Relaxed surfaces of IrMn3 (I4/mmm)

Miller indices refer to the conventional cell with roughly a = 3.8 Å, c = 15.4 Å. A slab's termination, or an adsorbate's site, needn't be the most stable one. Unless it was free, the lattice is the bulk crystal's, which may come from another functional.

A (114) slab (20 Ir and 60 Mn atoms), relaxed in r2SCAN:
80
Lattice="5.4041 0 0 0.2079 18.6891 0 0 0 23.1917" pbc="T T F"
Mn 1.401 0.819 7.121
Mn 4.093 0.794 7.051
Mn 0.081 3.097 7.128
Mn 4.157 5.439 7.148
Mn 1.495 10.139 7.051
Mn 4.207 10.163 7.121
Mn 2.887 12.442 7.128
Mn 1.559 14.784 7.148
Mn 1.525 5.499 7.161
Mn 0.135 7.816 7.178
Mn 4.331 14.843 7.161
Mn 2.941 17.161 7.178
Ir 2.751 3.109 7.308
Ir 2.889 7.839 7.32
Ir 0.153 12.454 7.308
Ir 0.291 17.183 7.32
Ir 5.391 1.531 9.324
Ir 2.793 10.876 9.324
Mn 2.705 1.511 9.355
Mn 1.357 3.869 9.375
Mn 4.069 3.934 9.424
Mn 2.759 6.258 9.437
Ir 5.465 6.255 9.4
Mn 1.439 8.574 9.368
Mn 4.145 8.583 9.405
Mn 5.511 10.856 9.355
Mn 4.164 13.214 9.375
Mn 1.47 13.279 9.424
Ir 2.867 15.6 9.4
Mn 5.565 15.602 9.437
Mn 1.547 17.928 9.405
Mn 4.245 17.918 9.368
Mn 4.036 2.299 11.568
Mn 1.316 2.36 11.623
Ir 2.688 4.684 11.621
Mn 5.401 4.7 11.629
Mn 1.377 7.001 11.596
Mn 4.079 7.001 11.596
Mn 2.757 9.303 11.563
Ir 5.47 9.319 11.571
Mn 1.438 11.643 11.568
Mn 4.122 11.704 11.623
Mn 2.803 14.045 11.629
Ir 5.494 14.028 11.621
Mn 1.481 16.346 11.596
Mn 4.183 16.346 11.596
Mn 5.563 18.647 11.563
Ir 2.872 18.664 11.571
Mn 1.284 0.724 13.768
Mn 3.995 0.789 13.816
Mn 2.647 3.147 13.837
Mn 1.315 5.429 13.823
Mn 4.014 5.42 13.786
Ir 2.693 7.747 13.791
Mn 5.399 7.745 13.754
Mn 1.397 10.134 13.816
Mn 4.09 10.069 13.768
Mn 5.453 12.491 13.837
Mn 1.415 14.764 13.786
Mn 4.121 14.774 13.823
Mn 2.801 17.09 13.754
Ir 5.499 17.092 13.791
Ir 5.365 3.127 13.867
Ir 2.767 12.472 13.867
Ir 2.601 1.549 15.884
Ir 5.269 6.164 15.872
Ir 5.408 10.894 15.884
Ir 2.671 15.509 15.872
Mn 2.62 6.186 16.013
Mn 1.229 8.504 16.031
Mn 4.001 8.564 16.044
Mn 5.426 15.531 16.013
Mn 4.035 17.849 16.031
Mn 1.403 17.909 16.044
Mn 5.271 1.561 16.063
Mn 3.951 3.839 16.07
Mn 1.259 3.864 16.14
Mn 2.673 10.905 16.063
Mn 1.353 13.184 16.07
Mn 4.065 13.209 16.14

A (001) slab (4 Ir and 12 Mn atoms, net moment 0.2 μB), relaxed in r2SCAN with the first 8 atoms held:
16
Lattice="3.7844 0 0 0 3.8579 0 0 0 27.6793" pbc="T T F"
Mn 1.892 0 11.02
Mn 0 1.929 11.02
Ir 0 0 12.895
Mn 1.892 1.929 12.889
Mn 0 1.929 14.784
Mn 1.892 0 14.879
Mn 0 0 16.774
Ir 1.892 1.929 16.768
Mn 1.892 0 7.197
Mn 0 1.929 7.292
Ir 0 0 9.136
Mn 1.892 1.929 9.155
Mn 1.892 0 18.659
Mn 0 1.929 18.662
Ir 1.892 1.929 20.386
Mn 0 0 20.673

A (112) slab (20 Ir and 60 Mn atoms), relaxed in r2SCAN:
80
Lattice="5.4041 0 0 0.104 16.1772 0 0 0 27.0522" pbc="T T F"
Mn 1.349 0.544 7.164
Mn 4.084 0.466 7.172
Mn 2.796 6.297 7.751
Mn 2.815 14.458 7.811
Ir 0.112 6.137 7.981
Ir 0.177 14.507 7.954
Mn 4.148 3.952 8.325
Mn 1.418 3.904 8.367
Mn 1.452 12.15 8.428
Mn 4.218 12.224 8.41
Ir 5.411 1.739 9.047
Mn 2.789 9.867 8.991
Mn 2.711 1.682 9.104
Ir 5.447 9.972 9.183
Mn 1.385 7.716 9.554
Mn 4.111 7.683 9.579
Mn 1.458 15.723 9.782
Mn 4.144 15.708 9.77
Ir 2.716 5.421 10.253
Mn 5.411 5.407 10.336
Ir 2.766 13.51 10.394
Mn 5.461 13.521 10.43
Mn 4.013 3.087 10.932
Mn 1.318 3.171 10.962
Mn 4.057 11.215 10.994
Mn 1.363 11.288 11.017
Ir 2.696 8.958 11.548
Mn 5.355 0.854 11.623
Mn 5.404 8.938 11.577
Ir 2.661 0.864 11.665
Mn 1.335 6.729 12.167
Mn 4.022 6.741 12.182
Mn 1.379 14.823 12.318
Mn 4.078 14.828 12.325
Mn 2.651 4.524 12.839
Ir 5.348 4.512 12.858
Mn 2.706 12.619 12.955
Ir 5.404 12.618 12.958
Mn 1.262 2.197 13.505
Mn 3.986 2.282 13.547
Mn 1.326 10.284 13.504
Mn 4.026 10.372 13.548
Mn 2.646 8.037 14.097
Ir 5.352 8.038 14.094
Mn 2.701 16.133 14.213
Ir 5.408 16.144 14.194
Mn 1.274 5.828 14.727
Mn 3.973 5.833 14.735
Mn 1.33 13.915 14.87
Mn 4.017 13.928 14.885
Ir 2.587 3.615 15.387
Mn 5.297 3.625 15.43
Ir 2.656 11.699 15.504
Mn 5.352 11.718 15.475
Mn 3.989 9.369 16.035
Mn 3.929 1.308 16.09
Mn 1.235 1.392 16.121
Mn 1.295 9.441 16.058
Mn 5.295 7.135 16.622
Ir 2.586 7.147 16.658
Mn 5.345 15.249 16.716
Ir 2.636 15.236 16.799
Mn 1.208 4.948 17.282
Mn 3.894 4.934 17.27
Mn 3.967 12.94 17.498
Mn 1.241 12.973 17.473
Mn 2.537 2.797 17.948
Ir 5.31 10.685 17.869
Ir 5.241 2.74 18.005
Mn 2.563 10.789 18.061
Mn 1.134 8.433 18.642
Mn 3.9 8.507 18.624
Mn 1.1 0.527 18.728
Mn 3.83 0.575 18.685
Ir 5.175 6.15 19.098
Ir 5.239 14.52 19.071
Mn 2.537 6.199 19.241
Mn 2.556 14.359 19.302
Mn 3.899 3.935 19.888
Mn 1.164 4.013 19.881

A (116) slab (24 Ir and 72 Mn atoms, net moment 1.6 μB), relaxed in r2SCAN:
96
Lattice="5.4041 0 0 0.3119 22.2543 0 0 0 25.4956" pbc="T T F"
Mn 1.714 15.51 7.197
Mn 4.455 15.632 7.295
Mn 2.893 6.336 7.7
Mn 3.086 17.821 7.67
Ir 0.188 6.744 7.838
Ir 0.471 17.766 7.793
Mn 4.267 8.912 8.019
Mn 4.464 20.052 7.998
Mn 1.576 8.885 8.075
Mn 1.764 20.082 8.062
Mn 0.131 0.022 8.524
Mn 0.259 11.107 8.533
Ir 2.912 11.106 8.696
Ir 3.113 22.248 8.698
Mn 1.579 2.345 9.03
Mn 4.205 2.299 8.994
Mn 4.328 13.399 8.966
Mn 1.653 13.452 9.021
Mn 0.217 4.643 9.356
Ir 3.017 15.728 9.503
Ir 2.95 4.587 9.62
Mn 0.331 15.708 9.581
Mn 4.406 18.01 9.942
Mn 1.546 6.894 9.982
Mn 4.25 6.922 9.987
Mn 1.703 18.028 9.998
Mn 2.903 9.141 10.388
Ir 0.196 9.182 10.42
Ir 0.348 20.292 10.361
Mn 3.07 20.253 10.388
Mn 1.41 0.312 10.877
Mn 4.114 0.369 10.93
Mn 1.562 11.438 10.892
Mn 4.266 11.502 10.929
Ir 0.107 2.662 11.339
Mn 2.811 2.626 11.42
Ir 0.255 13.762 11.395
Mn 2.946 13.792 11.378
Mn 1.487 4.903 11.803
Mn 4.211 4.917 11.833
Mn 1.638 16.052 11.838
Mn 4.34 16.051 11.822
Mn 0.317 18.321 12.237
Mn 0.168 7.161 12.271
Ir 2.87 7.193 12.252
Ir 3.029 18.312 12.27
Mn 4.235 9.47 12.72
Mn 4.395 20.607 12.704
Mn 1.529 9.518 12.792
Mn 1.689 20.656 12.775
Mn 0.04 0.71 13.224
Ir 2.742 0.678 13.244
Ir 2.894 11.813 13.226
Mn 0.203 11.804 13.258
Mn 1.401 2.954 13.662
Mn 4.125 2.968 13.693
Mn 1.584 14.074 13.674
Mn 4.286 14.074 13.658
Mn 2.802 5.245 14.075
Mn 2.978 16.334 14.118
Ir 0.265 16.363 14.101
Ir 0.1 5.209 14.156
Mn 1.498 7.502 14.566
Mn 4.202 7.559 14.619
Mn 1.658 18.624 14.567
Mn 4.362 18.688 14.604
Ir 0.172 9.833 15.135
Mn 2.854 9.872 15.108
Ir 0.323 20.943 15.076
Mn 3.021 20.984 15.107
Mn 1.362 0.949 15.509
Mn 4.066 0.977 15.514
Mn 4.221 12.097 15.498
Mn 1.518 12.115 15.553
Ir 2.662 3.284 15.875
Mn 5.593 14.417 15.915
Ir 2.907 14.397 15.993
Mn 5.396 3.228 16.14
Mn 4.033 5.526 16.465
Mn 1.407 5.572 16.502
Mn 1.596 16.727 16.529
Mn 4.271 16.673 16.474
Ir 2.811 7.877 16.797
Ir 3.012 19.02 16.8
Mn 5.481 7.849 16.972
Mn 5.665 19.018 16.962
Mn 4.16 10.044 17.434
Mn 4.348 21.24 17.421
Mn 1.46 10.073 17.497
Mn 1.657 21.213 17.476
Ir 0.02 1.127 17.658
Ir 5.453 12.359 17.702
Mn 2.719 1.535 17.795
Mn 2.838 12.304 17.826
Mn 1.469 14.493 18.201
Mn 4.21 14.615 18.299
